Relaxed structures from a DFT study of As on Si's site in SiC (P63mc)

They can include metastable forms and reference structures, such as a clean host or a free molecule. Learned potentials proposed many of the starting structures, and made any amorphous part.

A periodic cell (AsC48Si47, charge +1), relaxed in r2SCAN:
96
Lattice="0 0 10.0772 9.2335 5.3309 0 0 10.6619 0" pbc="T T T"
As 0.001 0.001 0.003
Si 1.544 2.695 0.006
Si 4.616 2.665 0.001
Si 0 5.334 0.001
Si 3.079 5.331 -0.001
Si 6.13 5.32 0.007
Si 1.561 7.979 0.007
Si 4.619 7.996 0.001
Si 7.691 8.025 0.006
Si 3.106 10.652 0.006
Si 6.155 10.662 0
Si 7.671 13.309 0.007
C -0.001 0 1.931
C 1.539 2.666 1.888
C 4.615 2.665 1.887
C -0.001 5.331 1.886
C 3.077 5.331 1.886
C 6.154 5.331 1.888
C 1.538 7.995 1.888
C 4.617 7.996 1.886
C 7.694 7.997 1.888
C 3.078 10.662 1.888
C 6.155 10.662 1.886
C 7.692 13.326 1.889
Si 3.079 1.778 2.522
Si 1.538 4.447 2.521
Si 4.61 4.44 2.522
Si 7.669 4.429 2.536
Si 3.08 7.105 2.521
Si 6.151 7.109 2.521
Si 9.232 7.134 2.535
Si 1.56 9.759 2.535
Si 4.619 9.771 2.521
Si 7.692 9.778 2.521
Si 6.149 12.435 2.522
Si 9.231 12.435 2.521
C 0 1.777 4.419
C 3.078 1.777 4.413
C 1.539 4.443 4.412
C 4.616 4.443 4.413
C 7.694 4.442 4.419
C 3.078 7.108 4.412
C 6.155 7.109 4.412
C 1.538 9.773 4.419
C 4.617 9.773 4.413
C 7.694 9.774 4.413
C 6.154 12.438 4.413
C 9.232 12.438 4.413
Si 0 0 5.038
Si 1.543 2.67 5.036
Si 4.617 2.667 5.037
Si 0.001 5.33 5.037
Si 3.078 5.331 5.037
Si 6.151 5.333 5.035
Si 1.54 7.991 5.035
Si 4.616 7.997 5.037
Si 7.691 8 5.035
Si 3.083 10.663 5.035
Si 6.156 10.662 5.037
Si 7.693 13.323 5.036
C 0.001 0 6.934
C 1.541 2.669 6.924
C 4.617 2.666 6.925
C 0.001 5.331 6.925
C 3.079 5.331 6.924
C 6.153 5.33 6.924
C 1.541 7.994 6.924
C 4.616 7.997 6.925
C 7.694 8.001 6.923
C 3.082 10.661 6.924
C 6.156 10.662 6.924
C 7.692 13.324 6.924
Si 1.549 0.894 7.528
Si 7.688 6.225 7.527
Si 0 8.875 7.527
Si 0.002 3.557 7.553
Si 3.082 3.557 7.553
Si 6.155 3.553 7.552
Si 1.541 6.216 7.553
Si 4.615 6.222 7.552
Si 3.08 8.884 7.553
Si 6.154 8.887 7.552
Si 7.695 11.547 7.552
Si 4.621 11.552 7.553
C 1.574 0.909 9.439
C 3.083 3.556 9.449
C 6.157 3.555 9.45
C 1.54 6.218 9.449
C 4.618 6.222 9.448
C 7.664 6.239 9.439
C 0 8.848 9.439
C 6.154 8.886 9.448
C 7.697 11.549 9.448
C 4.62 11.554 9.449
C 0.002 3.556 9.45
C 3.079 8.886 9.45

A periodic cell (AsC48Si47, charge -1), relaxed in r2SCAN:
96
Lattice="0 0 10.0772 9.2335 5.3309 0 0 10.6619 0" pbc="T T T"
Si 1.51 2.673 0.027
Si 4.615 2.671 0.001
Si 3.071 5.337 0
Si 4.62 8.002 0.001
Si 7.723 8.002 0.024
Si 6.164 10.672 0
As 9.227 5.768 0.17
C 1.566 2.681 1.911
C 0 5.331 1.892
C 3.082 5.336 1.889
C 6.157 5.332 1.89
C 1.542 7.992 1.895
C 4.613 7.996 1.889
C 7.67 8.014 1.908
C 3.075 10.662 1.889
C 6.154 10.668 1.887
C 4.62 13.328 1.89
C 7.693 13.323 1.893
C 0.003 10.613 2.037
Si -0.001 1.794 2.469
Si 3.08 1.785 2.524
Si 1.546 4.446 2.522
Si 4.609 4.441 2.516
Si 3.077 7.107 2.51
Si 6.15 7.117 2.521
Si 1.554 9.746 2.546
Si 4.624 9.77 2.512
Si 7.684 9.779 2.523
Si 6.156 12.439 2.508
Si 9.232 12.443 2.521
Si 7.679 15.078 2.542
C 4.607 4.439 4.409
C 7.683 4.441 4.429
C 1.536 4.452 4.415
C 0 7.117 4.419
C 3.077 7.111 4.411
C 6.153 7.106 4.415
C 9.232 7.121 4.41
C 1.549 9.773 4.433
C 4.623 9.772 4.407
C 7.697 9.784 4.417
C 3.078 12.436 4.417
C 6.155 12.442 4.41
Si -0.001 0.011 5.039
Si 1.533 2.67 5.033
Si 4.615 2.665 5.041
Si 0 5.342 5.042
Si 3.075 5.335 5.039
Si 6.143 5.329 5.036
Si 4.619 7.997 5.039
Si 7.698 8.003 5.033
Si 3.09 10.66 5.038
Si 6.158 10.666 5.038
Si 1.541 8 5.052
Si 7.693 13.331 5.051
C 0 0.006 6.934
C 1.541 2.674 6.92
C 4.617 2.667 6.929
C 0.001 5.34 6.925
C 3.081 5.333 6.926
C 6.146 5.329 6.911
C 1.54 7.999 6.933
C 4.617 7.999 6.928
C 7.69 8.007 6.919
C 3.086 10.661 6.913
C 6.154 10.666 6.925
C 7.696 13.331 6.932
Si 7.681 6.225 7.525
Si 1.552 11.554 7.532
Si 0 3.562 7.553
Si 3.078 3.558 7.568
Si 6.157 3.557 7.559
Si 1.542 6.223 7.563
Si 4.618 6.221 7.558
Si 0.002 8.889 7.599
Si 3.078 8.889 7.56
Si 6.155 8.892 7.568
Si 4.617 11.551 7.559
Si 7.695 11.555 7.563
C 0 3.578 9.435
C 7.573 6.26 9.386
C 0.005 8.843 9.449
C 1.659 11.59 9.397
C 3.081 3.569 9.46
C 6.156 3.556 9.453
C 1.543 6.22 9.456
C 4.61 6.228 9.454
C 3.081 8.885 9.453
C 6.154 8.903 9.46
C 4.631 11.56 9.453
C 7.697 11.556 9.455
Si 0.002 5.338 10.074
Si 6.128 5.321 10.074
Si 1.522 8.011 10.076
Si 3.11 10.651 10.073
Si 7.716 13.345 10.075

A periodic cell (AsC48Si47, charge +1), relaxed in r2SCAN:
96
Lattice="0 0 10.0772 9.2335 5.3309 0 0 10.6619 0" pbc="T T T"
C 1.575 2.686 1.87
C 4.619 2.667 1.885
C 3.081 5.332 1.885
C 6.154 5.33 1.887
C 1.537 7.992 1.885
C 4.614 7.998 1.885
C 7.658 8.015 1.87
C 3.076 10.661 1.887
C 6.151 10.662 1.885
C 9.232 10.661 1.887
C 7.694 13.323 1.884
C 9.231 15.951 1.87
Si 4.613 4.44 2.521
Si 1.542 4.47 2.526
Si 3.076 7.107 2.52
Si 6.127 7.097 2.526
As 9.232 7.107 2.517
Si 1.558 9.753 2.526
Si 4.615 9.771 2.522
Si 7.687 9.8 2.526
Si 3.103 12.428 2.526
Si 6.153 12.437 2.52
Si 9.231 12.439 2.521
Si 7.67 15.084 2.526
C 1.539 4.444 4.414
C 4.616 4.442 4.413
C 7.692 4.441 4.414
C 3.077 7.108 4.412
C 6.154 7.106 4.414
C 1.539 9.772 4.414
C 4.616 9.773 4.413
C 7.694 9.774 4.414
C 3.078 12.437 4.414
C 6.155 12.438 4.412
C 9.232 12.438 4.413
C -0.001 1.776 4.456
Si 4.621 2.667 5.041
Si 0 5.333 5.043
Si 3.082 5.334 5.041
Si 6.153 5.329 5.043
Si 1.539 7.991 5.041
Si 4.613 7.998 5.041
Si 3.08 10.66 5.043
Si 6.152 10.664 5.041
Si 7.694 13.322 5.041
Si 1.562 2.679 5.053
Si 7.671 8.009 5.053
Si -0.001 10.634 5.053
C 1.54 2.665 6.93
C 0 5.332 6.927
C 3.078 5.332 6.926
C 6.154 5.33 6.927
C 1.539 7.995 6.926
C 4.616 7.996 6.926
C 7.694 7.996 6.93
C 0 10.66 6.931
C 3.079 10.66 6.927
C 6.155 10.662 6.926
C 4.617 13.327 6.926
C 7.693 13.326 6.926
Si 0.001 3.558 7.553
Si 3.084 3.557 7.556
Si 1.541 6.219 7.557
Si 4.617 6.22 7.558
Si 7.692 6.217 7.553
Si 0 8.878 7.556
Si 3.078 8.883 7.558
Si 6.151 8.888 7.555
Si 1.544 11.548 7.553
Si 4.618 11.551 7.557
Si 7.694 11.55 7.558
Si 6.157 14.215 7.557
C 0.002 3.556 9.45
C 3.084 3.557 9.451
C 6.157 3.555 9.452
C 1.54 6.219 9.452
C 4.619 6.221 9.452
C 7.695 6.219 9.45
C 0.001 8.88 9.451
C 3.078 8.885 9.452
C 6.153 8.888 9.451
C 7.695 11.55 9.452
C 1.541 11.55 9.45
C 4.617 11.551 9.452
Si 1.545 2.669 10.043
Si 7.689 7.999 10.043
Si 0 10.655 10.044
Si 0 5.335 10.073
Si 3.079 5.334 10.072
Si 6.153 5.329 10.073
Si 1.541 7.994 10.072
Si 4.614 7.996 10.072
Si 3.081 10.66 10.073
Si 6.154 10.665 10.073
Si 4.62 13.326 10.072
Si 7.692 13.325 10.072

A periodic cell (AsC48Si47, charge -1), relaxed in r2SCAN:
96
Lattice="0 0 10.0772 9.2335 5.3309 0 0 10.6619 0" pbc="T T T"
Si 9.232 5.367 0.001
Si 7.723 7.98 0
C 1.673 2.741 1.883
C 3.088 5.339 1.882
C 6.159 5.334 1.89
C 1.543 7.983 1.886
C 4.6 7.996 1.88
C 7.559 8.08 1.885
C 0.007 10.506 1.884
C 3.075 10.664 1.889
C 6.145 10.676 1.881
C 9.232 10.658 1.891
C 4.631 13.329 1.884
C 7.693 13.316 1.884
As 9.231 7.108 2.098
Si 4.612 4.439 2.513
Si 1.558 4.465 2.531
Si 3.076 7.104 2.499
Si 6.119 7.114 2.532
Si 1.553 9.743 2.536
Si 4.621 9.768 2.507
Si 7.669 9.805 2.534
Si 3.107 12.443 2.533
Si 6.157 12.44 2.499
Si 9.231 12.442 2.517
Si 7.683 15.076 2.532
C 1.535 4.448 4.416
C 4.61 4.438 4.408
C 7.686 4.439 4.417
C -0.001 7.113 4.412
C 3.076 7.107 4.401
C 6.148 7.101 4.417
C 9.229 7.107 4.426
C 1.546 9.77 4.42
C 4.621 9.77 4.403
C 7.696 9.781 4.419
C 3.083 12.432 4.418
C 6.156 12.438 4.401
Si 0 0.019 5.024
Si 1.521 2.654 5.022
Si 0 5.336 5.039
Si 3.075 5.331 5.035
Si 6.15 5.327 5.037
Si 1.541 7.997 5.039
Si 4.616 7.995 5.034
Si 7.708 7.987 5.025
Si 3.084 10.658 5.037
Si 6.156 10.662 5.034
Si 4.617 13.324 5.035
Si 7.693 13.329 5.038
C 1.541 2.665 6.925
C 0 5.335 6.921
C 3.081 5.332 6.92
C 6.152 5.327 6.917
C 1.539 7.993 6.924
C 4.612 7.996 6.92
C 7.69 7.998 6.927
C 0 10.658 6.927
C 3.081 10.659 6.917
C 6.153 10.663 6.92
C 4.621 13.326 6.92
C 7.695 13.323 6.924
Si -0.001 3.557 7.551
Si 3.08 3.553 7.554
Si 1.541 6.217 7.554
Si 4.62 6.22 7.553
Si 7.691 6.217 7.553
Si 0.001 8.885 7.559
Si 3.077 8.886 7.555
Si 6.153 8.885 7.557
Si 1.544 11.547 7.555
Si 4.615 11.55 7.553
Si 7.694 11.547 7.555
Si 6.158 14.216 7.554
C 0 3.577 9.439
C 3.083 3.557 9.44
C 6.157 3.555 9.448
C 1.539 6.22 9.448
C 4.618 6.221 9.447
C 7.675 6.21 9.438
C 0.003 8.88 9.446
C 3.078 8.885 9.448
C 6.153 8.89 9.443
C 1.56 11.54 9.443
C 4.617 11.553 9.446
C 7.697 11.552 9.449
Si 1.51 2.651 10.075
Si 4.616 2.665 10.071
Si 0 5.333 10.073
Si 3.077 5.331 10.071
Si 6.154 5.33 10.071
Si 1.54 7.996 10.075
Si 4.618 7.998 10.07
Si 3.083 10.66 10.07
Si 6.154 10.664 10.071
Si 7.695 13.329 10.073

A periodic cell (AsC92Si91, charge +1), relaxed in r2SCAN:
184
Lattice="1.5389 7.9964 10.0772 10.7724 7.9964 0 -9.2335 10.6619 0" pbc="T T T"
Si -1.544 2.695 0.008
Si 1.544 2.696 0.008
Si -3.077 5.335 0.002
Si 0 5.339 0.001
Si 3.076 5.336 0.001
Si 6.148 5.327 0.003
Si -4.609 7.994 0.003
Si -1.537 7.999 0.001
Si 1.539 7.999 0.001
Si 4.611 7.996 0.001
Si 7.664 7.986 0.008
Si -6.127 10.651 0.009
Si -3.073 10.661 0.002
Si 0.001 10.662 0
Si 3.078 10.662 0.001
Si 6.153 10.664 0.003
Si -4.615 13.328 0.004
Si -1.542 13.324 0.002
Si 1.539 13.323 0.003
Si 4.621 13.325 0.003
Si -0.024 15.972 0.009
Si 3.102 15.972 0.009
As 1.539 18.657 0.007
C 1.538 2.665 1.89
C 0 5.332 1.889
C 3.077 5.331 1.89
C -4.615 7.996 1.89
C -1.538 7.998 1.889
C 1.539 7.998 1.889
C 4.617 7.997 1.889
C 7.694 7.995 1.89
C -6.156 10.66 1.89
C -3.078 10.662 1.889
C 0.001 10.664 1.888
C 3.08 10.664 1.889
C 6.158 10.662 1.89
C 9.234 10.662 1.89
C -4.618 13.326 1.89
C -1.54 13.327 1.89
C 1.54 13.328 1.889
C 4.619 13.327 1.89
C 7.696 13.328 1.89
C -3.08 15.991 1.89
C -0.001 15.992 1.89
C 3.079 15.991 1.89
C 1.539 18.657 1.933
Si -1.538 4.449 2.524
Si 1.539 4.448 2.522
Si -3.074 7.109 2.521
Si 0.001 7.111 2.519
Si 3.077 7.109 2.518
Si 6.149 7.104 2.524
Si -4.61 9.771 2.524
Si -1.537 9.775 2.519
Si 1.54 9.776 2.517
Si 4.617 9.774 2.519
Si 7.691 9.775 2.525
Si 10.772 9.799 2.539
Si -6.152 12.44 2.525
Si -3.078 12.437 2.522
Si 0 12.439 2.52
Si 3.079 12.439 2.52
Si 6.158 12.439 2.522
Si -4.62 15.103 2.522
Si -1.546 15.099 2.524
Si 1.539 15.099 2.525
Si 4.624 15.1 2.525
Si -0.024 17.755 2.54
Si 3.101 17.755 2.54
C 1.539 4.442 4.415
C 0.001 7.109 4.415
C 3.077 7.109 4.415
C -4.617 9.773 4.416
C -1.54 9.774 4.414
C 1.539 9.774 4.414
C 4.617 9.774 4.414
C 7.694 9.774 4.416
C -6.156 12.438 4.416
C -3.079 12.439 4.415
C -0.001 12.439 4.414
C 3.078 12.44 4.414
C 6.156 12.44 4.415
C 9.233 12.439 4.416
C -4.617 15.104 4.416
C -1.541 15.104 4.416
C 1.538 15.103 4.415
C 4.617 15.104 4.416
C 7.695 15.105 4.415
C -3.079 17.77 4.416
C -0.001 17.769 4.42
C 3.077 17.769 4.42
C 1.538 20.435 4.42
Si -0.001 5.332 5.035
Si -1.54 7.998 5.034
Si 1.539 7.998 5.031
Si 4.617 7.998 5.034
Si -3.078 10.663 5.039
Si -0.001 10.663 5.033
Si 3.078 10.664 5.033
Si 6.154 10.664 5.039
Si 9.229 10.664 5.042
Si -4.615 13.327 5.041
Si -1.539 13.326 5.04
Si 1.538 13.325 5.039
Si 4.617 13.327 5.04
Si 7.693 13.329 5.04
Si -6.154 15.993 5.035
Si -3.079 15.992 5.04
Si -0.001 15.987 5.042
Si 3.077 15.987 5.043
Si 6.156 15.992 5.04
Si -1.543 18.66 5.042
Si 1.538 18.657 5.045
Si 4.62 18.659 5.043
Si 3.081 21.325 5.042
C 1.539 7.997 6.935
C -3.079 10.663 6.928
C -0.002 10.664 6.925
C 3.08 10.665 6.926
C 6.157 10.664 6.928
C -4.617 13.328 6.929
C -1.54 13.328 6.928
C 1.538 13.326 6.928
C 4.618 13.328 6.929
C 7.696 13.329 6.929
C 10.772 13.326 6.926
C -6.154 15.991 6.926
C -3.079 15.994 6.928
C -0.001 15.992 6.928
C 3.078 15.992 6.928
C 6.156 15.993 6.928
C 9.231 15.993 6.926
C -4.614 18.659 6.926
C -1.539 18.659 6.928
C 1.539 18.658 6.928
C 4.617 18.658 6.928
C 0.001 21.324 6.928
C 3.078 21.323 6.928
Si -0.008 8.89 7.528
Si 3.087 8.891 7.528
Si -7.694 16.872 7.529
Si -1.543 11.553 7.556
Si 1.539 11.553 7.554
Si 4.62 11.554 7.556
Si 7.696 11.552 7.56
Si -3.078 14.216 7.559
Si 0 14.216 7.558
Si 3.077 14.216 7.558
Si 6.156 14.217 7.559
Si 9.232 14.216 7.555
Si -4.614 16.881 7.555
Si -1.538 16.881 7.559
Si 1.539 16.88 7.559
Si 4.616 16.881 7.559
Si 7.69 16.884 7.556
Si -3.074 19.55 7.556
Si 0.001 19.547 7.559
Si 3.078 19.545 7.56
Si 6.154 19.547 7.56
Si 1.539 22.209 7.557
Si 4.617 22.208 7.557
C 3.109 8.902 9.441
C 10.741 16.898 9.441
C 3.078 24.84 9.441
C -1.541 11.551 9.453
C 1.539 11.55 9.453
C 4.619 11.551 9.453
C -3.076 14.216 9.454
C 0 14.217 9.453
C 3.077 14.218 9.453
C 6.155 14.216 9.454
C 9.233 14.215 9.454
C -4.616 16.88 9.454
C -1.538 16.882 9.453
C 1.54 16.882 9.452
C 4.617 16.883 9.453
C 7.693 16.883 9.452
C -3.077 19.548 9.452
C 0 19.547 9.453
C 3.078 19.547 9.453
C 6.157 19.547 9.454
C -1.54 22.212 9.454
C 1.539 22.209 9.453
C 4.617 22.209 9.453

A periodic cell (AsC48Si47, charge +1), relaxed in HSE06:
96
Lattice="0 0 10.0772 9.2335 5.3309 0 0 10.6619 0" pbc="T T T"
As 0.001 0.001 0.003
Si 1.544 2.693 0.006
Si 4.614 2.665 0
Si 0.001 5.333 0
Si 6.129 5.321 0.006
Si 1.561 7.98 0.006
Si 4.619 7.996 0.001
Si 7.691 8.024 0.007
Si 3.104 10.653 0.006
Si 7.674 13.311 0.006
C -0.001 0 1.922
C 1.538 2.666 1.888
C 4.616 2.665 1.886
C -0.001 5.332 1.886
C 3.077 5.331 1.885
C 6.155 5.33 1.888
C 1.539 7.997 1.888
C 4.616 7.996 1.887
C 7.693 7.996 1.889
C 3.078 10.662 1.888
C 6.155 10.662 1.885
C 7.694 13.327 1.888
Si 3.079 1.779 2.521
Si 1.538 4.447 2.521
Si 4.61 4.439 2.521
Si 7.672 4.429 2.534
Si -0.001 7.105 2.522
Si 3.08 7.104 2.521
Si 6.151 7.108 2.522
Si 9.232 7.132 2.535
Si 1.559 9.762 2.535
Si 4.62 9.771 2.521
Si 7.693 9.778 2.521
Si 6.151 12.435 2.52
C 3.077 1.777 4.413
C 1.537 4.444 4.412
C 4.615 4.441 4.412
C 7.694 4.443 4.418
C 0 7.109 4.413
C 3.078 7.108 4.412
C 6.155 7.107 4.414
C 9.232 7.108 4.418
C 1.539 9.774 4.418
C 4.617 9.773 4.412
C 7.694 9.774 4.412
C 6.155 12.439 4.412
Si 0.001 0 5.036
Si 1.542 2.67 5.035
Si 4.617 2.665 5.036
Si -0.001 5.332 5.036
Si 3.078 5.331 5.035
Si 6.15 5.331 5.035
Si 1.542 7.992 5.036
Si 4.616 7.997 5.036
Si 7.69 8.001 5.036
Si 3.084 10.664 5.036
Si 6.156 10.662 5.036
Si 7.693 13.322 5.035
C 0.001 0.001 6.934
C 1.539 2.668 6.924
C 4.617 2.666 6.925
C 0 5.33 6.925
C 3.078 5.332 6.924
C 6.154 5.33 6.924
C 1.541 7.995 6.925
C 4.617 7.996 6.925
C 7.694 7.998 6.925
C 3.081 10.662 6.925
C 6.157 10.662 6.925
C 7.694 13.327 6.924
Si 1.549 0.894 7.53
Si 7.687 6.224 7.531
Si 0.002 8.876 7.53
Si 0 3.556 7.553
Si 3.081 3.557 7.552
Si 6.155 3.553 7.553
Si 1.54 6.217 7.552
Si 4.615 6.22 7.553
Si 3.082 8.885 7.552
Si 6.154 8.887 7.553
Si 7.696 11.548 7.552
Si 4.622 11.552 7.552
C 1.566 0.904 9.442
C 3.081 3.555 9.449
C 1.539 6.218 9.449
C 4.617 6.222 9.449
C 7.67 6.234 9.444
C 0.002 8.857 9.443
C 6.155 8.886 9.45
C 4.62 11.553 9.449
C 7.698 11.55 9.449
C 0.001 3.554 9.451
C 6.157 3.554 9.451
C 3.079 8.886 9.451
Si 3.077 5.331 10.076
Si 6.157 10.662 10.075

A periodic cell (AsC48Si47, net moment 1 μB), relaxed in HSE06:
96
Lattice="0 0 10.0772 9.2335 5.3309 0 0 10.6619 0" pbc="T T T"
Si 1.542 2.692 0.002
Si 6.133 5.322 0.001
Si 1.564 7.977 0
Si 7.69 8.027 0
Si 3.103 10.652 0.002
Si 7.677 13.313 0.001
C 0.002 0.001 1.927
C 1.538 2.666 1.887
C 4.616 2.664 1.885
C 0 5.333 1.885
C 3.078 5.329 1.885
C 6.155 5.33 1.887
C 1.541 7.996 1.886
C 4.618 7.995 1.886
C 7.694 7.999 1.886
C 3.078 10.662 1.887
C 6.154 10.663 1.885
C 7.695 13.327 1.886
Si 3.078 1.778 2.526
Si 1.538 4.446 2.524
Si 4.611 4.44 2.524
Si 7.674 4.431 2.535
Si 0 7.106 2.526
Si 3.082 7.102 2.524
Si 6.152 7.109 2.526
Si 9.232 7.131 2.538
Si 1.558 9.762 2.538
Si 4.62 9.771 2.523
Si 7.692 9.78 2.524
Si 6.152 12.436 2.524
C 0 1.779 4.419
C 3.076 1.777 4.416
C 1.539 4.445 4.413
C 4.616 4.442 4.413
C 7.696 4.443 4.416
C 0.001 7.109 4.416
C 3.081 7.106 4.413
C 6.156 7.108 4.416
C 1.54 9.775 4.42
C 4.619 9.774 4.412
C 7.693 9.778 4.413
C 6.156 12.439 4.413
Si -0.001 0 5.039
Si 1.54 2.673 5.041
Si 4.618 2.666 5.041
Si 0.001 5.33 5.041
Si 3.078 5.33 5.041
Si 6.154 5.329 5.04
Si 1.546 7.994 5.041
Si 4.616 7.999 5.042
Si 7.694 8.004 5.041
Si 3.085 10.66 5.042
Si 6.155 10.663 5.041
Si 7.693 13.326 5.04
C 1.536 2.666 6.927
C 4.612 2.663 6.927
C 3.076 5.329 6.928
C 6.151 5.328 6.925
C 9.229 5.329 6.936
C 1.54 7.991 6.924
C 4.614 7.993 6.928
C 7.689 8 6.924
C 3.077 10.66 6.927
C 6.154 10.662 6.929
C 9.229 10.661 6.927
C 7.69 13.325 6.925
Si 1.547 0.893 7.531
Si 3.08 3.551 7.55
Si 6.152 3.552 7.543
Si 1.537 6.218 7.549
Si 7.682 6.231 7.525
Si 0.005 8.869 7.525
Si 3.078 8.883 7.544
Si 9.231 8.886 7.544
Si 4.616 11.554 7.55
Si 4.618 6.219 7.553
Si 6.154 8.884 7.55
Si 7.696 11.551 7.553
C 1.571 0.907 9.44
C 0.002 3.558 9.447
C 3.082 3.555 9.449
C 6.159 3.556 9.446
C 1.543 6.215 9.448
C 7.665 6.245 9.436
C 0.009 8.847 9.436
C 3.083 8.885 9.447
C 6.154 8.891 9.449
C 4.621 11.553 9.449
C 4.618 6.22 9.451
C 7.697 11.552 9.451
Si 4.616 2.666 10.073
Si 0.001 5.335 10.074
Si 3.079 5.33 10.074
As 9.231 5.33 10.076
Si 4.621 7.995 10.074
Si 6.156 10.664 10.074

A periodic cell (AsC48Si47, charge -1), relaxed in HSE06:
96
Lattice="0 0 10.0772 9.2335 5.3309 0 0 10.6619 0" pbc="T T T"
Si 1.506 2.668 0.025
Si 4.612 2.668 -0.001
Si 3.07 5.333 -0.001
Si 7.73 7.998 0.025
Si 6.163 10.667 -0.001
As 9.23 5.769 0.168
C 1.566 2.681 1.91
C 0 5.331 1.89
C 3.081 5.335 1.889
C 6.159 5.33 1.89
C 1.544 7.99 1.89
C 4.614 7.996 1.888
C 7.669 8.013 1.908
C 3.075 10.66 1.889
C 6.154 10.667 1.888
C 4.62 13.327 1.889
C 7.691 13.321 1.889
C 0.002 10.612 2.026
Si -0.001 1.792 2.464
Si 3.08 1.783 2.524
Si 1.545 4.446 2.525
Si 4.61 4.44 2.518
Si 3.078 7.106 2.513
Si 6.149 7.115 2.523
Si 1.553 9.743 2.546
Si 4.622 9.77 2.516
Si 7.686 9.779 2.525
Si 6.155 12.438 2.513
Si 9.232 12.444 2.519
Si 7.679 15.075 2.544
C 4.608 4.441 4.411
C 7.683 4.442 4.431
C 1.536 4.453 4.418
C -0.001 7.117 4.416
C 3.078 7.111 4.414
C 6.152 7.108 4.416
C 9.232 7.121 4.405
C 1.548 9.773 4.432
C 4.623 9.773 4.41
C 7.696 9.784 4.418
C 3.079 12.438 4.418
C 6.154 12.442 4.414
Si 0 0.013 5.035
Si 1.532 2.67 5.031
Si 4.615 2.666 5.041
Si 0 5.342 5.04
Si 3.075 5.335 5.04
Si 6.145 5.331 5.035
Si 1.541 7.999 5.049
Si 4.618 7.998 5.04
Si 7.7 8.002 5.031
Si 3.089 10.662 5.036
Si 6.158 10.666 5.04
Si 7.693 13.33 5.049
C 0 0.005 6.93
C 1.541 2.674 6.919
C 4.615 2.67 6.929
C 0.001 5.341 6.924
C 3.076 5.335 6.928
C 6.143 5.331 6.912
C 1.54 8.002 6.931
C 4.618 8.001 6.929
C 7.691 8.006 6.918
C 3.09 10.662 6.913
C 6.159 10.667 6.928
C 7.695 13.334 6.931
Si 7.681 6.223 7.524
Si 1.553 11.553 7.527
Si 0 3.564 7.554
Si 3.076 3.559 7.57
Si 6.157 3.558 7.56
Si 1.539 6.228 7.567
Si 4.615 6.224 7.56
Si 0.002 8.89 7.599
Si 3.079 8.889 7.561
Si 6.158 8.892 7.57
Si 4.621 11.554 7.561
Si 7.698 11.559 7.567
C 0.001 3.581 9.435
C 7.583 6.253 9.389
C 1.651 11.583 9.396
C 3.076 3.564 9.461
C 6.155 3.553 9.454
C 1.546 6.222 9.459
C 4.609 6.225 9.455
C 0.005 8.868 9.453
C 3.082 8.883 9.454
C 6.159 8.897 9.461
C 4.63 11.556 9.455
C 7.693 11.558 9.459
Si 0.001 5.342 10.072
Si 6.128 5.319 10.074
Si 1.517 8.016 10.071
Si 4.623 8 10.076
Si 3.107 10.649 10.074
Si 7.72 13.348 10.07

A periodic cell (AsC48Si47, charge +1), relaxed in DD-RSH-CAM:
96
Lattice="0 0 10.0772 9.2335 5.3309 0 0 10.6619 0" pbc="T T T"
As 0.001 0.001 0.003
Si 1.544 2.695 0.006
Si 4.616 2.665 0.001
Si 0 5.334 0.001
Si 3.079 5.331 -0.001
Si 6.13 5.32 0.007
Si 1.561 7.979 0.007
Si 4.619 7.996 0.001
Si 7.691 8.025 0.006
Si 3.106 10.652 0.006
Si 6.155 10.662 0
Si 7.671 13.309 0.007
C -0.001 0 1.931
C 1.539 2.666 1.888
C 4.615 2.665 1.887
C -0.001 5.331 1.886
C 3.077 5.331 1.886
C 6.154 5.331 1.888
C 1.538 7.995 1.888
C 4.617 7.996 1.886
C 7.694 7.997 1.888
C 3.078 10.662 1.888
C 6.155 10.662 1.886
C 7.692 13.326 1.889
Si 3.079 1.778 2.522
Si 1.538 4.447 2.521
Si 4.61 4.44 2.522
Si 7.669 4.429 2.536
Si 3.08 7.105 2.521
Si 6.151 7.109 2.521
Si 9.232 7.134 2.535
Si 1.56 9.759 2.535
Si 4.619 9.771 2.521
Si 7.692 9.778 2.521
Si 6.149 12.435 2.522
Si 9.231 12.435 2.521
C 0 1.777 4.419
C 3.078 1.777 4.413
C 1.539 4.443 4.412
C 4.616 4.443 4.413
C 7.694 4.442 4.419
C 3.078 7.108 4.412
C 6.155 7.109 4.412
C 1.538 9.773 4.419
C 4.617 9.773 4.413
C 7.694 9.774 4.413
C 6.154 12.438 4.413
C 9.232 12.438 4.413
Si 0 0 5.038
Si 1.543 2.67 5.036
Si 4.617 2.667 5.037
Si 0.001 5.33 5.037
Si 3.078 5.331 5.037
Si 6.151 5.333 5.035
Si 1.54 7.991 5.035
Si 4.616 7.997 5.037
Si 7.691 8 5.035
Si 3.083 10.663 5.035
Si 6.156 10.662 5.037
Si 7.693 13.323 5.036
C 0.001 0 6.934
C 1.541 2.669 6.924
C 4.617 2.666 6.925
C 0.001 5.331 6.925
C 3.079 5.331 6.924
C 6.153 5.33 6.924
C 1.541 7.994 6.924
C 4.616 7.997 6.925
C 7.694 8.001 6.923
C 3.082 10.661 6.924
C 6.156 10.662 6.924
C 7.692 13.324 6.924
Si 1.549 0.894 7.528
Si 7.688 6.225 7.527
Si 0 8.875 7.527
Si 0.002 3.557 7.553
Si 3.082 3.557 7.553
Si 6.155 3.553 7.552
Si 1.541 6.216 7.553
Si 4.615 6.222 7.552
Si 3.08 8.884 7.553
Si 6.154 8.887 7.552
Si 7.695 11.547 7.552
Si 4.621 11.552 7.553
C 1.574 0.909 9.439
C 3.083 3.556 9.449
C 6.157 3.555 9.45
C 1.54 6.218 9.449
C 4.618 6.222 9.448
C 7.664 6.239 9.439
C 0 8.848 9.439
C 6.154 8.886 9.448
C 7.697 11.549 9.448
C 4.62 11.554 9.449
C 0.002 3.556 9.45
C 3.079 8.886 9.45
